Relaxed structures: Fm-3m SrS(100) on C2/m GaTe(20-1)

8 cells of SrS(100) on 3 of GaTe(20-1), with [010] along [010]; the film is strained by +1.4% and −1.7% in the plane and +0.3% along its normal. The learned potential PET-MAD placed the film on the substrate, for up to three pairs of terminations. DFT then relaxed up to 6 Å on each side of the interface, with the rest of the substrate held and the rest of the film rigid, and the same atoms of each slab alone.

The interface (54 Ga, 48 S, 48 Sr and 54 Te atoms), relaxed in r2SCAN+rVV10:
204
Lattice="-12.2137 0 0 -6.1069 -11.8419 0 0 0 51.84" pbc="T T F"
Te -10.179 -2.716 6.615
Te -6.107 -2.716 6.615
Te -2.036 -2.716 6.615
Te -14.253 -10.886 7.339
Te -10.182 -10.886 7.339
Te -6.111 -10.886 7.339
Te -12.216 -6.365 7.443
Te -8.144 -6.365 7.443
Te -4.073 -6.365 7.443
Ga -12.217 -1.634 7.965
Ga -8.146 -1.634 7.965
Ga -4.075 -1.634 7.965
Ga -14.256 -4.822 8.228
Ga -10.184 -4.822 8.228
Ga -6.113 -4.822 8.228
Ga -16.29 -10.267 8.966
Ga -12.219 -10.267 8.966
Ga -8.148 -10.267 8.966
Ga -16.285 -7.938 9.635
Ga -12.214 -7.938 9.635
Ga -8.143 -7.938 9.635
Ga -12.212 -1.551 10.381
Ga -8.141 -1.551 10.381
Ga -4.07 -1.551 10.381
Ga -14.25 -4.721 10.644
Ga -10.179 -4.721 10.644
Ga -6.107 -4.721 10.644
Te -10.178 -0.006 11.148
Te -6.107 -0.006 11.148
Te -2.036 -0.006 11.148
Te -14.249 -7.308 11.266
Te -10.178 -7.308 11.266
Te -6.107 -7.308 11.266
Te -12.214 -3.644 11.999
Te -8.143 -3.644 11.999
Te -4.071 -3.644 11.999
Te -14.249 -9.995 14.153
Te -10.178 -9.995 14.153
Te -6.107 -9.995 14.153
Te -12.214 -6.331 14.886
Te -8.143 -6.331 14.886
Te -4.071 -6.331 14.886
Te -10.178 -1.791 15.004
Te -6.107 -1.791 15.004
Te -2.036 -1.791 15.004
Ga -16.285 -8.925 15.496
Ga -12.214 -8.925 15.496
Ga -8.143 -8.925 15.496
Ga -12.214 -0.243 15.778
Ga -8.143 -0.243 15.778
Ga -4.071 -0.243 15.778
Ga -14.249 -5.716 16.517
Ga -10.178 -5.716 16.517
Ga -6.107 -5.716 16.517
Ga -10.178 -3.376 17.177
Ga -6.107 -3.376 17.177
Ga -2.036 -3.376 17.177
Ga -16.285 -8.85 17.916
Ga -12.214 -8.85 17.916
Ga -8.143 -8.85 17.916
Ga -12.214 -0.168 18.198
Ga -8.142 -0.168 18.198
Ga -4.071 -0.168 18.198
Te -14.249 -7.301 18.69
Te -10.178 -7.301 18.69
Te -6.107 -7.301 18.69
Te -12.214 -2.761 18.808
Te -8.143 -2.761 18.808
Te -4.071 -2.761 18.808
Te -16.285 -10.939 19.541
Te -12.214 -10.939 19.541
Te -8.143 -10.939 19.541
Te -12.214 -5.449 21.695
Te -8.143 -5.449 21.695
Te -4.071 -5.449 21.695
Te -10.178 -1.785 22.428
Te -6.107 -1.785 22.428
Te -2.036 -1.785 22.428
Te -14.241 -9.116 22.504
Te -10.182 -9.117 22.506
Te -6.104 -9.114 22.564
Ga -14.25 -4.368 23.031
Ga -10.178 -4.369 23.032
Ga -6.107 -4.378 23.037
Ga -12.212 -7.568 23.27
Ga -8.159 -7.565 23.283
Ga -4.052 -7.565 23.284
Ga -12.213 -1.179 24.067
Ga -8.139 -1.178 24.062
Ga -4.075 -1.179 24.062
Ga -14.236 -10.676 24.701
Ga -10.191 -10.678 24.703
Ga -6.105 -10.691 24.754
Ga -14.245 -4.277 25.447
Ga -10.184 -4.277 25.45
Ga -6.106 -4.267 25.456
Ga -12.212 -7.473 25.689
Ga -8.169 -7.513 25.695
Ga -4.043 -7.511 25.695
Te -12.215 -10.065 26.343
Te -12.215 -2.737 26.264
Te -8.14 -2.74 26.264
Te -4.074 -2.739 26.266
Te -16.256 -10.087 26.366
Te -8.168 -10.088 26.365
Te -6.107 -6.451 26.976
Te -14.251 -6.383 27.036
Te -10.171 -6.387 27.038
S -6.051 -10.643 30.142
S -12.159 -4.729 30.146
Sr -12.159 -1.763 30.148
S -9.111 -1.768 30.144
S -2.99 -1.768 30.143
Sr -15.227 -10.655 30.175
Sr -9.089 -10.654 30.173
S -12.156 -10.64 30.168
S -15.233 -7.71 30.211
Sr -12.157 -7.69 30.216
S -9.081 -7.706 30.207
Sr -9.103 -4.722 30.211
S -6.049 -4.691 30.198
Sr -2.999 -4.722 30.213
Sr -6.049 -1.752 30.181
Sr -6.051 -7.687 30.255
Sr -6.051 -10.649 33.149
S -12.158 -1.762 33.148
Sr -9.107 -1.759 33.147
Sr -2.995 -1.758 33.146
S -15.213 -10.647 33.16
Sr -12.157 -10.644 33.156
S -9.102 -10.646 33.16
Sr -15.211 -7.688 33.176
S -12.157 -7.678 33.168
Sr -9.104 -7.688 33.175
S -6.051 -7.68 33.193
Sr -12.158 -4.716 33.153
S -9.107 -4.723 33.168
Sr -6.051 -4.713 33.17
S -2.994 -4.723 33.169
S -6.051 -1.756 33.16
Sr -15.211 -10.642 36.174
S -12.158 -10.642 36.174
Sr -9.104 -10.642 36.174
S -6.051 -10.642 36.174
S -15.211 -7.681 36.174
Sr -12.158 -7.681 36.174
S -9.104 -7.681 36.174
Sr -6.051 -7.681 36.174
S -12.158 -4.721 36.174
Sr -9.104 -4.721 36.174
S -6.051 -4.721 36.174
Sr -2.997 -4.721 36.174
Sr -12.158 -1.76 36.174
S -9.104 -1.76 36.174
Sr -6.051 -1.76 36.174
S -2.997 -1.76 36.174
S -15.211 -10.642 39.196
Sr -12.158 -10.642 39.196
S -9.104 -10.642 39.196
Sr -6.051 -10.642 39.196
Sr -15.211 -7.681 39.196
S -12.158 -7.681 39.196
Sr -9.104 -7.681 39.196
S -6.051 -7.681 39.196
Sr -12.158 -4.721 39.196
S -9.104 -4.721 39.196
Sr -6.051 -4.721 39.196
S -2.997 -4.721 39.196
S -12.158 -1.76 39.196
Sr -9.104 -1.76 39.196
S -6.051 -1.76 39.196
Sr -2.997 -1.76 39.196
Sr -15.205 -10.639 42.219
S -12.155 -10.637 42.203
Sr -9.098 -10.639 42.219
S -6.048 -10.637 42.203
S -15.208 -7.677 42.203
Sr -12.152 -7.679 42.219
S -9.101 -7.677 42.203
Sr -6.045 -7.679 42.219
S -12.155 -4.716 42.203
Sr -9.098 -4.718 42.219
S -6.048 -4.716 42.203
Sr -2.991 -4.718 42.219
Sr -12.152 -1.758 42.219
S -9.101 -1.756 42.203
Sr -6.045 -1.758 42.219
S -2.995 -1.756 42.203
S -15.208 -10.639 45.207
Sr -12.155 -10.64 45.161
S -9.101 -10.639 45.207
Sr -6.048 -10.64 45.161
Sr -15.208 -7.68 45.161
S -12.154 -7.678 45.207
Sr -9.101 -7.68 45.161
S -6.047 -7.678 45.207
Sr -12.155 -4.72 45.161
S -9.101 -4.718 45.207
Sr -6.048 -4.72 45.161
S -2.994 -4.718 45.207
S -12.154 -1.758 45.207
Sr -9.101 -1.759 45.161
S -6.047 -1.758 45.207
Sr -2.994 -1.759 45.161

The strained slab of Fm-3m SrS(100) alone (48 S and 48 Sr atoms), relaxed in r2SCAN+rVV10:
96
Lattice="-12.2137 0 0 -6.1069 -11.8419 0 0 0 28.8" pbc="T T F"
Sr -15.212 -10.628 6.922
S -12.155 -10.627 6.876
Sr -9.103 -10.627 6.923
S -6.048 -10.627 6.875
S -15.21 -7.666 6.878
Sr -12.155 -7.668 6.924
S -9.102 -7.667 6.877
Sr -6.049 -7.666 6.925
S -12.156 -4.706 6.877
Sr -9.104 -4.707 6.923
S -6.049 -4.705 6.877
Sr -2.996 -4.708 6.924
Sr -12.156 -1.746 6.923
S -9.103 -1.746 6.875
Sr -6.047 -1.746 6.923
S -2.996 -1.746 6.876
S -15.212 -10.626 9.885
Sr -12.159 -10.627 9.867
S -9.105 -10.626 9.886
Sr -6.051 -10.628 9.869
Sr -15.21 -7.667 9.868
S -12.159 -7.666 9.886
Sr -9.102 -7.668 9.869
S -6.052 -7.665 9.886
Sr -12.159 -4.706 9.868
S -9.104 -4.705 9.886
Sr -6.054 -4.705 9.867
S -2.998 -4.706 9.886
S -12.158 -1.745 9.886
Sr -9.105 -1.746 9.866
S -6.051 -1.745 9.885
Sr -2.998 -1.746 9.867
Sr -15.213 -10.628 12.893
S -12.16 -10.628 12.893
Sr -9.106 -10.628 12.893
S -6.053 -10.628 12.893
S -15.213 -7.668 12.893
Sr -12.16 -7.668 12.893
S -9.106 -7.668 12.893
Sr -6.053 -7.668 12.893
S -12.16 -4.707 12.893
Sr -9.106 -4.707 12.893
S -6.053 -4.707 12.893
Sr -2.999 -4.707 12.893
Sr -12.16 -1.747 12.893
S -9.106 -1.747 12.893
Sr -6.053 -1.747 12.893
S -2.999 -1.747 12.893
S -15.213 -10.628 15.914
Sr -12.16 -10.628 15.914
S -9.106 -10.628 15.914
Sr -6.053 -10.628 15.914
Sr -15.213 -7.668 15.914
S -12.16 -7.668 15.914
Sr -9.106 -7.668 15.914
S -6.053 -7.668 15.914
Sr -12.16 -4.707 15.914
S -9.106 -4.707 15.914
Sr -6.053 -4.707 15.914
S -2.999 -4.707 15.914
S -12.16 -1.747 15.914
Sr -9.106 -1.747 15.914
S -6.053 -1.747 15.914
Sr -2.999 -1.747 15.914
Sr -15.207 -10.626 18.937
S -12.157 -10.624 18.921
Sr -9.1 -10.626 18.937
S -6.05 -10.624 18.921
S -15.21 -7.663 18.921
Sr -12.154 -7.665 18.937
S -9.103 -7.663 18.921
Sr -6.047 -7.665 18.937
S -12.157 -4.703 18.921
Sr -9.1 -4.705 18.937
S -6.05 -4.703 18.921
Sr -2.993 -4.705 18.937
Sr -12.154 -1.744 18.937
S -9.103 -1.742 18.921
Sr -6.047 -1.744 18.937
S -2.997 -1.742 18.921
S -15.21 -10.625 21.925
Sr -12.156 -10.627 21.879
S -9.103 -10.625 21.925
Sr -6.05 -10.627 21.879
Sr -15.21 -7.667 21.879
S -12.156 -7.665 21.925
Sr -9.103 -7.667 21.879
S -6.049 -7.665 21.925
Sr -12.156 -4.706 21.879
S -9.103 -4.705 21.925
Sr -6.05 -4.706 21.879
S -2.996 -4.705 21.925
S -12.156 -1.744 21.925
Sr -9.103 -1.746 21.879
S -6.049 -1.744 21.925
Sr -2.996 -1.746 21.879
